Relaxed structures from a DFT study of the Σ59 (7-13)[11-2] symmetric tilt grain boundary in CsCl-type NiAl

They can include metastable forms and reference structures, such as a clean host or a free molecule. Learned potentials proposed many of the starting structures, and made any amorphous part.

One form of the boundary (66 Al and 66 Ni atoms), relaxed in r2SCAN:
132
Lattice="7.0148 0 0 1.1691 8.9802 0 0 0 25.3103" pbc="T T T"
Ni 6.319 4.084 0.072
Al 2.857 7.326 0.261
Ni 5.171 1.504 0.47
Al 1.662 4.72 0.65
Ni 5.21 7.93 0.804
Al 0.469 2.131 1.068
Ni 4.018 5.319 1.149
Al 7.513 8.522 1.413
Ni 2.831 2.728 1.593
Al 6.353 5.949 1.75
Ni 1.645 0.155 1.987
Al 5.156 3.34 2.154
Ni 1.657 6.573 2.328
Al 4.005 0.752 2.51
Ni 7.476 4.007 2.702
Al 4.041 7.172 2.781
Ni 6.328 1.299 3.115
Al 2.814 4.543 3.232
Ni 6.329 7.77 3.5
Al 1.667 2.007 3.62
Ni 5.199 5.25 3.79
Al 1.649 8.319 4.132
Ni 3.996 2.502 4.227
Al 7.563 5.786 4.462
Ni 4.006 8.967 4.485
Al 6.309 3.203 4.676
Ni 2.955 6.437 4.686
Al 5.175 0.575 5.28
Ni 0.487 1.228 5.518
Ni 1.53 3.631 5.471
Al 5.07 7.048 5.598
Al 3.861 4.399 5.688
Al 2.905 1.661 6.327
Ni 1.842 5.773 6.629
Ni 5.269 2.604 6.707
Ni 2.998 8.295 6.707
Al 6.537 4.958 6.929
Al 7.664 7.75 7.137
Al 0.535 1.436 7.784
Ni 4.295 4.655 7.887
Al 1.888 3.889 8.046
Ni 5.402 7.097 7.963
Ni 5.252 0.591 8.124
Al 3.054 6.586 8.473
Al 2.96 0.134 8.749
Ni 6.5 3.394 8.799
Ni 7.711 5.939 8.987
Al 4.166 2.631 9.093
Ni 1.812 8.51 9.299
Al 5.432 5.388 9.73
Ni 1.772 2.14 9.774
Al 6.532 7.934 9.944
Ni 3.042 4.706 10.151
Al 6.454 1.475 10.31
Ni 4.197 7.34 10.515
Al 0.686 4.127 10.727
Ni 4.108 0.903 10.844
Al 1.864 6.712 11.048
Ni 5.324 3.468 11.261
Al 1.797 0.296 11.408
Ni 6.587 6.139 11.68
Al 2.986 2.88 11.794
Ni 7.684 8.657 12.029
Al 4.199 5.502 12.197
Ni 0.635 2.257 12.38
Al 5.353 8.079 12.568
Ni 1.865 4.896 12.728
Al 5.326 1.654 12.917
Ni 3.013 7.477 13.125
Al 6.522 4.261 13.305
Ni 2.974 1.051 13.459
Al 7.715 6.849 13.723
Ni 4.166 3.661 13.804
Al 0.671 0.459 14.068
Ni 5.353 6.253 14.248
Al 1.831 3.031 14.405
Ni 6.539 8.825 14.642
Al 3.027 5.64 14.809
Ni 6.527 2.408 14.983
Al 4.179 8.228 15.165
Al 4.143 1.809 15.436
Ni 0.708 4.973 15.358
Ni 1.855 7.681 15.77
Al 5.37 4.437 15.887
Ni 1.855 1.21 16.155
Al 6.517 6.973 16.275
Ni 2.985 3.73 16.445
Al 6.535 0.661 16.787
Ni 4.188 6.478 16.882
Ni 4.178 0.013 17.14
Al 0.621 3.195 17.117
Ni 5.229 2.543 17.341
Al 1.875 5.778 17.331
Al 3.009 8.406 17.935
Ni 6.654 5.35 18.126
Ni 7.697 7.752 18.173
Al 3.114 1.932 18.253
Al 4.323 4.581 18.343
Al 5.279 7.319 18.982
Ni 6.342 3.207 19.284
Ni 5.186 0.685 19.362
Ni 2.915 6.376 19.362
Al 1.647 4.022 19.585
Al 0.52 1.231 19.792
Al 7.649 7.544 20.439
Ni 3.889 4.325 20.543
Ni 2.782 1.883 20.618
Al 6.296 5.091 20.701
Ni 2.932 8.389 20.779
Al 5.13 2.394 21.128
Al 5.224 8.846 21.404
Ni 1.684 5.586 21.454
Ni 0.473 3.041 21.642
Al 4.018 6.349 21.749
Ni 6.372 0.47 21.954
Al 2.752 3.592 22.385
Ni 6.411 6.84 22.429
Al 1.652 1.046 22.6
Ni 5.142 4.275 22.806
Al 1.73 7.505 22.965
Ni 3.986 1.64 23.17
Al 7.498 4.854 23.382
Ni 4.076 8.077 23.499
Al 6.32 2.268 23.704
Ni 2.859 5.512 23.916
Al 6.386 8.684 24.064
Ni 1.597 2.841 24.335
Al 5.198 6.1 24.449
Ni 0.5 0.323 24.684
Al 3.985 3.478 24.852
Ni 7.549 6.723 25.035
Al 2.831 0.901 25.223

One form of the boundary (64 Al and 64 Ni atoms), relaxed in r2SCAN:
128
Lattice="7.0148 0 0 1.1691 8.9802 0 0 0 24.592" pbc="T T T"
Al 1.298 0.593 0.073
Ni 4.81 3.805 0.273
Al 1.326 7.007 0.42
Ni 3.627 1.195 0.629
Al 7.158 4.417 0.83
Ni 3.672 7.626 0.953
Al 5.965 1.817 1.203
Ni 2.481 5.019 1.382
Al 5.986 8.205 1.601
Ni 1.27 2.428 1.788
Al 4.828 5.659 1.942
Ni 1.309 8.83 2.111
Al 3.619 3.028 2.312
Ni 7.188 6.214 2.538
Al 2.492 0.423 2.681
Ni 5.964 3.67 2.84
Al 2.529 6.893 2.978
Ni 4.826 1.082 3.255
Al 1.305 4.21 3.56
Al 7.15 1.663 3.843
Ni 4.799 7.427 3.755
Ni 3.622 4.909 3.881
Al 7.169 8.082 4.153
Ni 2.46 2.159 4.317
Al 6.039 5.429 4.609
Ni 2.548 8.645 4.758
Al 4.732 3.012 4.887
Ni 1.392 6.241 4.925
Al 3.766 0.398 5.324
Ni 6.049 0.8 5.811
Al 3.638 6.269 5.845
Ni 2.36 3.933 5.946
Ni 6.079 7.267 6.243
Al 7.018 2.943 6.36
Al 1.427 8.035 6.93
Ni 5.465 4.802 6.952
Al 0.759 5.464 6.97
Ni 3.775 8.341 6.974
Ni 4.542 2.349 7.094
Al 2.208 1.717 7.318
Al 3.392 4.27 8.03
Ni 6.932 1.17 8.149
Al 4.618 0.264 8.292
Al 4.713 6.733 8.332
Ni 1.099 3.632 8.463
Ni 2.236 6.313 8.796
Al 5.736 3.129 8.999
Ni 3.316 8.826 9.241
Ni 3.409 2.321 9.496
Al 6.913 5.641 9.461
Al 8.022 8.217 9.732
Ni 4.556 5.076 10.044
Al 1.045 1.844 10.148
Ni 5.711 7.641 10.348
Al 2.219 4.405 10.523
Ni 5.652 1.181 10.566
Al 3.369 7.016 10.894
Ni 6.872 3.813 11.082
Al 3.352 0.607 11.228
Ni 1.054 6.425 11.471
Al 4.532 3.176 11.601
Ni 1.034 0.003 11.791
Al 5.731 5.803 12.043
Ni 2.19 2.571 12.216
Al 6.886 8.387 12.369
Ni 3.374 5.175 12.569
Al 6.858 1.973 12.716
Ni 4.557 7.786 12.925
Al 1.026 4.563 13.126
Ni 4.512 1.354 13.249
Al 2.219 7.164 13.499
Ni 5.703 3.961 13.678
Al 2.198 0.775 13.897
Ni 6.914 6.552 14.084
Al 3.356 3.321 14.238
Ni 6.874 0.15 14.407
Al 4.565 5.952 14.608
Ni 0.996 2.766 14.834
Al 5.692 8.557 14.977
Ni 2.22 5.31 15.136
Al 5.655 2.087 15.274
Ni 3.358 7.898 15.551
Al 6.879 4.77 15.856
Ni 3.384 1.553 16.051
Al 1.034 7.317 16.139
Ni 4.562 4.071 16.177
Al 1.015 0.898 16.449
Ni 5.723 6.821 16.613
Al 2.144 3.552 16.905
Ni 5.636 0.336 17.054
Ni 6.792 2.739 17.221
Al 3.452 5.968 17.183
Al 4.418 8.582 17.62
Al 4.546 2.711 18.141
Ni 2.135 8.18 18.107
Ni 5.824 5.048 18.242
Ni 2.105 1.713 18.539
Al 1.166 6.038 18.656
Al 6.757 0.945 19.226
Ni 2.719 4.178 19.248
Ni 4.409 0.639 19.27
Al 7.425 3.516 19.266
Ni 3.641 6.631 19.39
Al 5.976 7.263 19.614
Al 4.792 4.71 20.326
Ni 1.252 7.811 20.445
Al 3.47 2.247 20.628
Al 3.566 8.716 20.588
Ni 7.085 5.349 20.759
Ni 5.948 2.667 21.092
Al 2.448 5.851 21.295
Ni 4.868 0.154 21.537
Al 1.271 3.339 21.757
Ni 4.774 6.659 21.792
Al 0.161 0.763 22.028
Ni 3.628 3.904 22.34
Al 7.138 7.137 22.444
Ni 2.473 1.34 22.644
Al 5.965 4.575 22.819
Ni 2.532 7.799 22.862
Al 4.815 1.964 23.19
Ni 1.311 5.167 23.378
Al 4.832 8.373 23.524
Ni 7.13 2.555 23.767
Al 3.652 5.804 23.897
Ni 7.15 8.978 24.087
Al 2.453 3.178 24.339
Ni 5.994 6.41 24.512

One form of the boundary (64 Al and 64 Ni atoms), relaxed in r2SCAN:
128
Lattice="7.0148 0 0 1.1691 8.9802 0 0 0 24.6697" pbc="T T T"
Al 0.626 2.214 0.115
Ni 4.153 5.381 0.24
Al 7.639 8.607 0.495
Ni 2.975 2.817 0.675
Al 6.478 6 0.882
Ni 1.771 0.23 1.075
Al 5.302 3.426 1.249
Ni 1.761 6.666 1.44
Al 4.134 0.858 1.574
Ni 0.616 4.009 1.82
Al 4.179 7.211 1.864
Ni 6.453 1.427 2.178
Al 2.971 4.633 2.324
Ni 6.49 7.901 2.544
Al 1.781 2.018 2.73
Ni 5.308 5.241 2.961
Ni 4.117 2.656 3.313
Al 1.784 8.485 3.289
Ni 2.996 0.028 3.486
Al 7.626 5.862 3.504
Ni 3.051 6.51 3.771
Al 6.521 3.265 3.876
Al 5.296 0.687 4.299
Ni 1.843 3.757 4.342
Al 5.231 7.125 4.544
Al 4.014 4.676 5.12
Al 2.947 1.683 5.317
Ni 6.397 5.064 5.612
Ni 1.783 5.821 5.578
Ni 2.926 8.332 5.609
Ni 5.167 2.666 5.671
Al 7.529 7.679 6.055
Al 0.401 1.332 6.33
Al 1.627 3.848 6.8
Ni 5.28 7.121 6.865
Ni 5.147 0.607 6.97
Al 2.98 6.52 7.329
Al 2.867 0.084 7.62
Ni 6.455 3.228 7.568
Ni 7.578 5.869 7.811
Al 4.044 2.668 7.887
Ni 1.714 8.507 8.084
Al 5.237 5.18 8.206
Ni 1.687 2.076 8.513
Al 6.438 7.882 8.765
Ni 2.865 4.621 8.908
Al 6.367 1.426 9.094
Ni 4.12 7.196 9.313
Al 0.543 4.04 9.502
Ni 4.014 0.871 9.635
Al 1.724 6.643 9.825
Ni 5.196 3.436 9.989
Al 1.701 0.222 10.183
Ni 6.401 6.013 10.362
Al 2.86 2.814 10.569
Ni 7.575 8.605 10.812
Al 4.059 5.402 10.943
Ni 0.531 2.199 11.179
Al 5.238 8.005 11.339
Ni 1.711 4.805 11.505
Al 5.213 1.605 11.693
Ni 2.887 7.381 11.88
Al 6.386 4.182 12.084
Ni 2.854 0.991 12.231
Al 7.558 6.767 12.45
Ni 4.031 3.599 12.575
Al 0.545 0.373 12.83
Ni 5.208 6.163 13.01
Al 1.706 2.98 13.216
Ni 6.412 8.75 13.41
Al 2.882 5.554 13.584
Ni 6.423 2.314 13.775
Al 4.049 8.122 13.909
Al 4.005 1.769 14.199
Ni 7.568 4.971 14.155
Ni 1.731 7.553 14.513
Al 5.213 4.347 14.659
Ni 1.693 1.08 14.879
Al 6.403 6.962 15.065
Ni 2.876 3.739 15.296
Al 6.4 0.495 15.624
Ni 4.067 6.324 15.648
Al 0.557 3.118 15.838
Ni 5.188 8.952 15.821
Ni 5.133 2.47 16.105
Al 1.663 5.715 16.211
Al 2.888 8.293 16.634
Ni 6.341 5.223 16.677
Al 2.953 1.855 16.879
Al 4.17 4.304 17.455
Al 5.237 7.297 17.652
Ni 5.258 0.648 17.944
Ni 6.401 3.159 17.912
Ni 1.787 3.917 17.947
Ni 3.016 6.314 18.006
Al 0.655 1.301 18.39
Al 7.783 7.648 18.664
Al 6.557 5.133 19.135
Ni 2.904 1.859 19.199
Ni 3.037 8.373 19.305
Al 5.204 2.46 19.664
Ni 1.729 5.752 19.903
Al 5.317 8.896 19.955
Ni 0.606 3.111 20.146
Al 4.14 6.312 20.222
Ni 6.47 0.473 20.419
Al 2.947 3.8 20.541
Ni 6.497 6.905 20.848
Al 1.746 1.098 21.1
Ni 5.318 4.359 21.243
Al 1.817 7.554 21.429
Ni 4.064 1.784 21.648
Al 7.641 4.94 21.837
Ni 4.17 8.109 21.97
Al 6.46 2.337 22.16
Ni 2.987 5.544 22.324
Al 6.483 8.758 22.518
Ni 1.783 2.968 22.697
Al 5.324 6.166 22.904
Ni 0.609 0.375 23.147
Al 4.125 3.578 23.278
Ni 7.653 6.782 23.514
Al 2.946 0.975 23.674
Ni 6.472 4.175 23.84
Al 2.971 7.375 24.027
Ni 5.297 1.599 24.215
Al 1.798 4.798 24.419
Ni 5.329 7.989 24.566

One form of the boundary (66 Al and 66 Ni atoms), relaxed in r2SCAN:
132
Lattice="7.0148 0 0 1.1691 8.9802 0 0 0 25.3525" pbc="T T T"
Ni 6.144 3.74 0.032
Al 2.659 6.996 0.243
Ni 4.984 1.161 0.434
Al 1.495 4.38 0.556
Ni 4.997 7.581 0.796
Al 0.277 1.756 1.071
Ni 3.832 5.014 1.118
Al 7.328 8.18 1.364
Ni 2.579 2.358 1.597
Al 6.146 5.599 1.686
Al 4.963 2.979 2.076
Ni 2.614 8.773 2.056
Ni 1.466 6.237 2.264
Al 3.842 0.447 2.459
Ni 7.369 3.729 2.543
Al 3.796 6.791 2.861
Ni 6.145 0.849 3.149
Al 2.659 4.217 3.108
Ni 6.108 7.365 3.306
Ni 4.963 4.848 3.732
Al 1.501 1.661 3.847
Ni 3.894 2.229 4.26
Al 7.462 5.408 4.349
Al 1.671 7.964 4.267
Al 6.225 2.897 4.373
Ni 3.985 8.675 4.389
Al 3.349 4.189 5.6
Ni 6.783 7.378 5.559
Ni 6.814 0.956 5.673
Al 4.453 6.67 5.664
Ni 0.959 3.468 5.933
Al 4.411 0.431 6.021
Ni 2.002 6.129 6.348
Ni 3.194 8.688 6.719
Al 5.52 2.925 6.758
Al 6.715 5.456 6.98
Ni 3.17 2.279 7.075
Al 7.935 8.131 7.38
Ni 4.374 4.974 7.605
Al 0.868 1.716 7.687
Ni 5.539 7.504 7.838
Al 2.028 4.289 8.055
Ni 5.504 1.062 8.226
Al 3.204 6.909 8.408
Ni 6.702 3.718 8.7
Al 3.194 0.489 8.766
Ni 0.894 6.276 9.025
Al 4.334 3.063 9.197
Ni 2.062 8.862 9.366
Al 5.56 5.698 9.598
Ni 2.005 2.453 9.737
Al 6.718 8.26 9.929
Ni 3.217 5.076 10.118
Al 6.685 1.845 10.295
Ni 4.396 7.669 10.466
Al 0.869 4.453 10.692
Ni 4.353 1.233 10.872
Al 2.056 7.057 11.057
Ni 5.514 3.828 11.247
Al 2.027 0.643 11.42
Ni 6.742 6.473 11.622
Al 3.177 3.226 11.775
Ni 6.709 0.027 12.001
Al 4.393 5.848 12.181
Ni 0.825 2.605 12.351
Al 5.557 8.414 12.577
Ni 2.04 5.241 12.708
Al 5.525 1.984 12.92
Ni 3.2 7.819 13.11
Al 6.689 4.6 13.232
Ni 3.186 1.399 13.472
Al 7.907 7.224 13.747
Ni 4.352 3.966 13.795
Al 0.855 0.8 14.04
Ni 5.605 6.622 14.274
Al 2.038 3.381 14.363
Ni 5.57 0.208 14.732
Al 3.221 6.002 14.752
Ni 6.718 2.744 14.941
Al 4.342 8.533 15.135
Ni 0.815 5.252 15.219
Al 4.387 2.189 15.537
Al 5.525 4.764 15.784
Ni 2.039 8.132 15.825
Ni 2.076 1.615 15.982
Ni 3.221 4.132 16.408
Al 6.683 7.319 16.523
Al 6.512 1.016 16.944
Ni 4.29 6.752 16.936
Al 0.722 3.572 17.026
Al 1.959 6.083 17.049
Ni 4.198 0.306 17.065
Ni 1.401 1.602 18.235
Al 3.731 2.311 18.34
Al 4.835 4.791 18.276
Ni 1.369 8.024 18.349
Ni 7.225 5.512 18.609
Al 3.773 8.549 18.697
Ni 6.181 2.852 19.024
Ni 4.99 0.293 19.395
Al 2.664 6.055 19.434
Al 1.469 3.524 19.656
Ni 5.013 6.701 19.751
Al 0.249 0.849 20.056
Ni 3.81 4.006 20.282
Al 7.316 7.264 20.363
Ni 2.645 1.476 20.515
Al 6.156 4.692 20.731
Ni 2.68 7.918 20.902
Al 4.98 2.071 21.084
Ni 1.482 5.262 21.376
Al 4.99 8.492 21.442
Ni 7.29 2.704 21.701
Al 3.85 5.917 21.873
Ni 6.122 0.118 22.042
Al 2.624 3.283 22.274
Ni 6.179 6.527 22.413
Al 1.466 0.72 22.606
Ni 4.967 3.904 22.794
Al 1.499 7.136 22.971
Ni 3.788 1.311 23.142
Al 7.315 4.527 23.369
Ni 3.831 7.748 23.548
Al 6.128 1.923 23.734
Ni 2.67 5.152 23.923
Al 6.157 8.337 24.096
Ni 1.442 2.507 24.298
Al 5.007 5.754 24.452
Ni 1.475 8.953 24.677
Al 3.791 3.132 24.858
Ni 7.359 6.375 25.027
Al 2.627 0.566 25.253

The cleaved cell (66 Al and 66 Ni atoms), relaxed in r2SCAN:
132
Lattice="7.0148 0 0 1.1691 8.9802 0 0 0 38.3103" pbc="T T F"
Ni 1.828 5.833 6.782
Ni 5.463 2.756 7.011
Al 6.507 5.108 7.099
Ni 2.882 8.214 7.058
Al 7.581 7.765 7.398
Ni 4.154 4.717 7.672
Al 0.566 1.306 7.756
Al 1.885 3.9 8.119
Ni 5.333 7.125 8.061
Ni 5.354 0.688 8.463
Al 3.01 6.546 8.658
Al 3.008 0.195 8.804
Ni 6.657 3.326 8.868
Al 4.2 2.746 9.146
Ni 7.67 5.911 9.176
Ni 1.832 8.518 9.529
Al 5.349 5.315 9.694
Ni 1.832 2.128 9.821
Al 6.506 7.896 10.063
Ni 3.011 4.677 10.253
Al 6.506 1.492 10.454
Ni 4.168 7.334 10.635
Ni 4.126 0.936 10.92
Al 0.68 4.099 10.85
Al 1.837 6.685 11.196
Ni 5.321 3.479 11.341
Al 1.823 0.309 11.529
Ni 6.516 6.096 11.749
Al 2.989 2.876 11.897
Ni 7.693 8.656 12.148
Al 4.176 5.479 12.285
Ni 0.645 2.258 12.522
Al 5.352 8.076 12.659
Ni 1.848 4.861 12.863
Al 5.328 1.663 13.018
Ni 3.014 7.463 13.229
Al 6.505 4.25 13.413
Ni 2.987 1.053 13.558
Al 7.697 6.827 13.812
Ni 4.153 3.654 13.936
Al 0.675 0.45 14.183
Ni 5.337 6.238 14.33
Al 1.826 3.016 14.532
Ni 6.536 8.818 14.721
Al 3.016 5.633 14.919
Ni 6.516 2.403 15.1
Al 4.176 8.219 15.266
Al 4.141 1.795 15.549
Ni 0.698 4.964 15.466
Ni 1.847 7.67 15.871
Al 5.362 4.434 15.998
Ni 1.851 1.196 16.277
Al 6.505 6.967 16.36
Ni 2.979 3.718 16.56
Al 6.525 0.649 16.886
Ni 4.18 6.473 16.992
Ni 4.17 0 17.248
Al 0.615 3.183 17.232
Al 1.86 5.771 17.439
Ni 5.227 2.536 17.454
Al 2.99 8.393 18.045
Ni 6.626 5.338 18.206
Ni 7.67 7.74 18.272
Al 3.109 1.921 18.363
Al 4.306 4.571 18.449
Al 5.265 7.311 19.096
Ni 6.338 3.207 19.4
Ni 5.181 0.681 19.473
Ni 2.902 6.368 19.469
Al 1.648 4.015 19.7
Al 0.517 1.235 19.909
Al 7.647 7.549 20.543
Ni 3.896 4.322 20.649
Ni 2.787 1.877 20.728
Al 6.3 5.095 20.802
Ni 2.933 8.389 20.879
Al 5.132 2.389 21.244
Al 5.222 8.843 21.517
Ni 1.681 5.588 21.564
Ni 0.474 3.041 21.763
Al 4.015 6.348 21.85
Ni 6.37 0.463 22.08
Al 2.756 3.591 22.489
Ni 6.403 6.841 22.535
Al 1.653 1.044 22.707
Ni 5.147 4.278 22.906
Al 1.721 7.499 23.073
Ni 3.99 1.635 23.286
Al 7.497 4.857 23.491
Ni 4.064 8.069 23.606
Al 6.319 2.272 23.82
Ni 2.855 5.517 24.011
Al 6.369 8.675 24.185
Ni 1.6 2.846 24.441
Al 5.189 6.1 24.558
Ni 0.482 0.308 24.776
Al 3.996 3.49 24.944
Ni 7.525 6.722 25.141
Al 2.826 0.887 25.326
Ni 6.328 4.106 25.496
Al 2.843 7.316 25.691
Ni 5.161 1.499 25.884
Al 1.66 4.726 26.073
Ni 5.182 7.909 26.241
Al 0.476 2.123 26.469
Ni 4.012 5.328 26.56
Al 7.506 8.526 26.848
Ni 2.849 2.726 26.951
Al 6.342 5.937 27.194
Ni 1.661 0.137 27.387
Al 5.183 3.344 27.551
Ni 1.647 6.57 27.759
Al 4.011 0.74 27.956
Ni 7.497 3.973 28.14
Al 4.009 7.142 28.284
Ni 6.342 1.365 28.519
Al 2.859 4.556 28.608
Ni 6.348 7.729 28.921
Al 1.709 1.987 28.975
Ni 5.233 5.143 29.278
Al 1.694 8.343 29.545
Ni 4.088 2.607 29.606
Al 7.541 5.784 29.887
Ni 4.047 8.978 30.033
Ni 2.86 6.309 30.231
Al 6.38 3.215 30.283
Al 5.224 0.602 30.586
Ni 1.715 3.792 30.597
Al 5.065 6.994 30.848
Ni 0.576 1.314 30.899
Al 3.907 4.451 31.223
Al 2.778 1.879 31.528

The cleaved cell (66 Al and 66 Ni atoms), relaxed in r2SCAN:
132
Lattice="7.0148 0 0 1.1691 8.9802 0 0 0 38.3103" pbc="T T F"
Al 4.06 6.391 6.475
Ni 1.833 5.836 7.091
Ni 5.453 2.651 7.355
Al 6.506 5.096 7.408
Ni 2.883 8.235 7.388
Al 7.592 7.771 7.676
Ni 4.192 4.641 8.031
Al 0.536 1.341 8.101
Al 1.896 3.906 8.437
Ni 5.338 7.173 8.369
Ni 5.334 0.644 8.796
Al 3.006 6.535 9.012
Al 2.988 0.207 9.147
Ni 6.637 3.377 9.193
Al 4.21 2.71 9.518
Ni 7.672 5.932 9.468
Ni 1.833 8.514 9.828
Al 5.358 5.334 10.037
Ni 1.815 2.148 10.16
Al 6.524 7.895 10.416
Ni 3.033 4.669 10.578
Al 6.504 1.5 10.773
Ni 4.182 7.341 10.963
Al 0.691 4.117 11.172
Ni 4.135 0.923 11.258
Al 1.849 6.686 11.525
Ni 5.339 3.484 11.688
Al 1.823 0.311 11.852
Ni 6.531 6.095 12.082
Al 2.999 2.876 12.231
Ni 7.703 8.659 12.472
Al 4.18 5.486 12.615
Ni 0.651 2.265 12.841
Al 5.359 8.078 12.999
Ni 1.852 4.865 13.198
Al 5.335 1.663 13.35
Ni 3.014 7.47 13.568
Al 6.513 4.255 13.749
Ni 2.991 1.055 13.884
Al 7.702 6.835 14.143
Ni 4.161 3.661 14.264
Al 0.68 0.457 14.512
Ni 5.339 6.244 14.664
Al 1.833 3.018 14.861
Ni 6.544 8.825 15.061
Al 3.022 5.637 15.252
Ni 6.522 2.406 15.432
Al 4.182 8.228 15.6
Ni 0.706 4.967 15.798
Al 4.146 1.8 15.878
Ni 1.854 7.674 16.202
Al 5.368 4.437 16.329
Ni 1.857 1.204 16.613
Al 6.511 6.973 16.691
Ni 2.986 3.723 16.888
Al 6.532 0.654 17.219
Ni 4.188 6.48 17.323
Ni 4.18 0.007 17.582
Al 0.623 3.188 17.563
Ni 5.233 2.54 17.787
Al 1.868 5.775 17.772
Al 2.998 8.399 18.375
Ni 6.631 5.342 18.528
Ni 7.679 7.742 18.602
Al 3.117 1.925 18.697
Al 4.312 4.577 18.777
Al 5.273 7.32 19.429
Ni 6.348 3.215 19.73
Ni 5.195 0.687 19.81
Ni 2.913 6.376 19.8
Al 1.661 4.02 20.029
Al 0.531 1.247 20.239
Al 7.662 7.562 20.874
Ni 3.913 4.331 20.979
Ni 2.801 1.888 21.063
Al 6.313 5.104 21.131
Ni 2.954 8.401 21.199
Al 5.146 2.399 21.577
Ni 1.692 5.596 21.888
Al 5.236 8.851 21.852
Ni 0.489 3.049 22.093
Al 4.029 6.357 22.182
Ni 6.384 0.474 22.408
Al 2.772 3.604 22.819
Ni 6.417 6.848 22.861
Al 1.667 1.049 23.037
Ni 5.162 4.29 23.237
Al 1.736 7.507 23.402
Ni 4.001 1.645 23.626
Al 7.514 4.867 23.82
Ni 4.079 8.076 23.943
Al 6.336 2.28 24.148
Ni 2.87 5.529 24.343
Al 6.384 8.681 24.514
Ni 1.621 2.851 24.766
Al 5.206 6.106 24.893
Ni 0.498 0.312 25.109
Al 4.011 3.507 25.281
Ni 7.545 6.731 25.473
Al 2.837 0.888 25.66
Ni 6.346 4.11 25.817
Al 2.863 7.323 26.026
Ni 5.175 1.509 26.207
Al 1.674 4.735 26.397
Ni 5.198 7.91 26.582
Al 0.491 2.13 26.793
Ni 4.03 5.347 26.921
Al 7.516 8.532 27.18
Ni 2.857 2.733 27.279
Al 6.363 5.941 27.522
Ni 1.664 0.13 27.73
Al 5.2 3.364 27.881
Ni 1.666 6.584 28.081
Al 4.017 0.744 28.259
Ni 7.51 3.98 28.461
Al 4.046 7.148 28.672
Ni 6.349 1.374 28.835
Al 2.853 4.563 28.931
Ni 6.351 7.746 29.218
Al 1.708 1.985 29.303
Ni 5.225 5.177 29.589
Ni 4.075 2.591 29.884
Al 1.687 8.339 29.897
Al 7.53 5.797 30.205
Ni 2.882 0.02 30.287
Ni 2.847 6.291 30.543
Al 6.371 3.244 30.6
Al 5.209 0.607 30.873
Ni 1.715 3.791 30.927
Ni 0.561 1.318 31.22
Al 3.924 4.426 31.488
Al 2.778 1.84 31.835
